Relaxed surfaces of GeHfAs (P4/nmm)

Miller indices refer to the conventional cell with roughly a = 3.7 Å, c = 8.1 Å. A slab's termination, or an adsorbate's site, needn't be the most stable one. Unless it was free, the lattice is the bulk crystal's, which may come from another functional.

A (001) slab (4 As, 4 Ge and 4 Hf atoms), relaxed in RPBE:
12
Lattice="3.707 0 0 0 3.707 0 0 0 29.8077" pbc="T T F"
As 2.78 2.78 7.613
Hf 0.927 0.927 8.474
Ge 2.78 0.927 10.736
Ge 0.927 2.78 10.736
Hf 2.78 2.78 12.976
As 0.927 0.927 13.91
As 2.78 2.78 15.898
Hf 0.927 0.927 16.831
Ge 2.78 0.927 19.071
Ge 0.927 2.78 19.071
Hf 2.78 2.78 21.333
As 0.927 0.927 22.195

A (001) slab with H added as an adsorbate (16 As, 16 Ge, 1 H and 16 Hf atoms), relaxed in RPBE with the first 24 atoms held:
49
Lattice="7.414 0 0 0 7.414 0 0 0 29.8077" pbc="T T F"
As 2.78 2.78 6.363
As 6.487 2.78 6.363
As 2.78 6.487 6.363
As 6.487 6.487 6.363
Hf 0.927 0.927 7.224
Hf 4.634 0.927 7.224
Hf 0.927 4.634 7.224
Hf 4.634 4.634 7.224
Ge 2.78 0.927 9.486
Ge 6.487 0.927 9.486
Ge 0.927 2.78 9.486
Ge 4.634 2.78 9.486
Ge 2.78 4.634 9.486
Ge 6.487 4.634 9.486
Ge 0.927 6.487 9.486
Ge 4.634 6.487 9.486
Hf 2.78 2.78 11.726
Hf 6.487 2.78 11.726
Hf 2.78 6.487 11.726
Hf 6.487 6.487 11.726
As 0.927 0.927 12.66
As 4.634 0.927 12.66
As 0.927 4.634 12.66
As 4.634 4.634 12.66
As 2.78 2.78 14.625
As 6.488 2.78 14.625
As 2.78 6.488 14.625
As 6.488 6.488 14.625
Hf 0.927 0.927 15.586
Hf 4.634 0.927 15.593
Hf 0.927 4.634 15.593
Hf 4.634 4.634 15.578
Ge 2.773 0.927 17.838
Ge 6.495 0.927 17.838
Ge 0.927 2.773 17.838
Ge 4.634 2.785 17.817
Ge 2.785 4.634 17.817
Ge 6.482 4.634 17.817
Ge 0.927 6.495 17.838
Ge 4.634 6.482 17.817
Hf 2.809 2.809 20.088
Hf 6.458 2.809 20.088
Hf 2.809 6.458 20.088
Hf 6.458 6.458 20.088
As 4.634 0.927 20.938
As 0.927 4.634 20.938
As 4.634 4.634 21.024
As 0.927 0.927 21.076
H 0.927 0.927 22.604

A (001) slab with OH added as an adsorbate (16 As, 16 Ge, 1 H, 16 Hf and 1 O atoms), relaxed in RPBE with the first 24 atoms held:
50
Lattice="7.414 0 0 0 7.414 0 0 0 29.8077" pbc="T T F"
As 2.78 2.78 6.363
As 6.487 2.78 6.363
As 2.78 6.487 6.363
As 6.487 6.487 6.363
Hf 0.927 0.927 7.224
Hf 4.634 0.927 7.224
Hf 0.927 4.634 7.224
Hf 4.634 4.634 7.224
Ge 2.78 0.927 9.486
Ge 6.487 0.927 9.486
Ge 0.927 2.78 9.486
Ge 4.634 2.78 9.486
Ge 2.78 4.634 9.486
Ge 6.487 4.634 9.486
Ge 0.927 6.487 9.486
Ge 4.634 6.487 9.486
Hf 2.78 2.78 11.726
Hf 6.487 2.78 11.726
Hf 2.78 6.487 11.726
Hf 6.487 6.487 11.726
As 0.927 0.927 12.66
As 4.634 0.927 12.66
As 0.927 4.634 12.66
As 4.634 4.634 12.66
As 2.774 2.773 14.618
As 6.494 2.773 14.618
As 2.778 6.489 14.622
As 6.489 6.489 14.622
Hf 0.927 0.916 15.601
Hf 4.634 0.923 15.588
Hf 0.927 4.641 15.59
Hf 4.634 4.628 15.555
Ge 2.763 0.918 17.848
Ge 6.504 0.918 17.848
Ge 0.927 2.797 17.796
Ge 4.634 2.77 17.785
Ge 2.79 4.64 17.813
Ge 6.478 4.64 17.813
Ge 4.634 6.485 17.796
Ge 0.927 6.485 17.925
Hf 2.784 2.829 20.04
Hf 6.484 2.829 20.04
Hf 2.863 6.395 20.134
Hf 6.404 6.395 20.134
O 0.927 1.82 20.805
As 4.634 0.941 20.868
As 4.634 4.575 21.065
As 0.927 4.518 21.236
H 0.927 1.718 21.775
As 0.927 6.677 22.124

A (001) slab with OH added as an adsorbate (16 As, 16 Ge, 1 H, 16 Hf and 1 O atoms), relaxed in RPBE with the first 24 atoms held:
50
Lattice="7.414 0 0 0 7.414 0 0 0 29.8077" pbc="T T F"
As 2.78 2.78 6.363
As 6.487 2.78 6.363
As 2.78 6.487 6.363
As 6.487 6.487 6.363
Hf 0.927 0.927 7.224
Hf 4.634 0.927 7.224
Hf 0.927 4.634 7.224
Hf 4.634 4.634 7.224
Ge 2.78 0.927 9.486
Ge 6.487 0.927 9.486
Ge 0.927 2.78 9.486
Ge 4.634 2.78 9.486
Ge 2.78 4.634 9.486
Ge 6.487 4.634 9.486
Ge 0.927 6.487 9.486
Ge 4.634 6.487 9.486
Hf 2.78 2.78 11.726
Hf 6.487 2.78 11.726
Hf 2.78 6.487 11.726
Hf 6.487 6.487 11.726
As 0.927 0.927 12.66
As 4.634 0.927 12.66
As 0.927 4.634 12.66
As 4.634 4.634 12.66
As 2.774 2.778 14.622
As 6.482 2.778 14.631
As 2.774 6.484 14.641
As 6.481 6.484 14.622
Hf 0.911 0.933 15.574
Hf 4.637 0.934 15.569
Hf 0.911 4.622 15.574
Hf 4.637 4.622 15.574
Ge 2.774 0.934 17.766
Ge 2.771 4.622 17.777
Ge 0.911 6.481 17.776
Ge 4.638 6.484 17.766
Ge 6.481 0.927 17.852
Ge 0.909 2.777 17.872
Ge 4.631 2.777 17.854
Ge 6.48 4.618 17.873
Hf 2.78 6.49 19.966
Hf 2.775 2.8 20.072
Hf 6.502 6.485 20.072
Hf 6.511 2.809 20.677
As 4.582 0.879 20.836
As 1.004 0.87 20.873
As 4.572 4.715 20.882
As 1.016 4.727 20.999
O 6.448 2.739 22.641
H 6.967 3.252 23.275

A (001) slab (16 As, 16 Ge and 16 Hf atoms), relaxed in RPBE with the first 24 atoms held:
48
Lattice="7.414 0 0 0 7.414 0 0 0 29.8077" pbc="T T F"
As 2.78 2.78 6.363
As 6.487 2.78 6.363
As 2.78 6.487 6.363
As 6.487 6.487 6.363
Hf 0.927 0.927 7.224
Hf 4.634 0.927 7.224
Hf 0.927 4.634 7.224
Hf 4.634 4.634 7.224
Ge 2.78 0.927 9.486
Ge 6.487 0.927 9.486
Ge 0.927 2.78 9.486
Ge 4.634 2.78 9.486
Ge 2.78 4.634 9.486
Ge 6.487 4.634 9.486
Ge 0.927 6.487 9.486
Ge 4.634 6.487 9.486
Hf 2.78 2.78 11.726
Hf 6.487 2.78 11.726
Hf 2.78 6.487 11.726
Hf 6.487 6.487 11.726
As 0.927 0.927 12.66
As 4.634 0.927 12.66
As 0.927 4.634 12.66
As 4.634 4.634 12.66
As 2.782 2.782 14.629
As 6.488 2.781 14.628
As 2.782 6.489 14.628
As 6.489 6.489 14.629
Hf 0.928 0.928 15.584
Hf 4.635 0.928 15.583
Hf 0.928 4.635 15.584
Hf 4.635 4.635 15.584
Ge 2.782 0.928 17.819
Ge 6.489 0.928 17.819
Ge 0.928 2.781 17.822
Ge 4.636 2.781 17.819
Ge 2.782 4.635 17.822
Ge 6.489 4.635 17.822
Ge 0.928 6.489 17.822
Ge 4.635 6.489 17.82
Hf 2.779 2.785 20.085
Hf 6.492 2.785 20.085
Hf 2.779 6.485 20.086
Hf 6.492 6.485 20.085
As 0.928 0.928 20.944
As 4.636 0.928 20.928
As 4.636 4.635 20.947
As 0.928 4.635 20.968
